Relaxed crystal structures

Rb2ZrV2O8 (P-3), relaxed in r2SCAN:
{"group": "P-3", "cell": {"a": 5.537, "c": 9.351}, "sites": [["Rb", "2d", "1/3", "2/3", 0.3361], ["Zr", "1a", 0, 0, 0], ["V", "2d", "1/3", "2/3", 0.815], ["O", "2d", "1/3", "2/3", 0.6378], ["O", "6g", 0.0787, 0.3397, 0.8705]]}

Rb2ZrO3 (Cmc21), relaxed in r2SCAN:
{"group": "Cmc2_1", "cell": {"a": 12.577, "b": 7.438, "c": 5.982}, "sites": [["Rb", "8b", 0.3359, 0.1586, 0.53], ["Zr", "4a", 0, 0.1499, 0.5607], ["O", "8b", 0.1263, 0.2878, 0.5033], ["O", "4a", 0, 0.0873, 0.8904]]}

Rb2Zr2O5 (C2/m), relaxed in r2SCAN:
{"group": "C2/m", "cell": {"a": 12.411, "b": 3.99, "c": 7.13, "beta": 98.96}, "sites": [["Rb", "4i", 0.3968, 0, 0.1361], ["Zr", "4i", 0.1458, 0, 0.4069], ["O", "4i", 0.1261, 0, 0.1417], ["O", "4i", 0.3199, 0, 0.5071], ["O", "2c", 0, 0, 0.5]]}
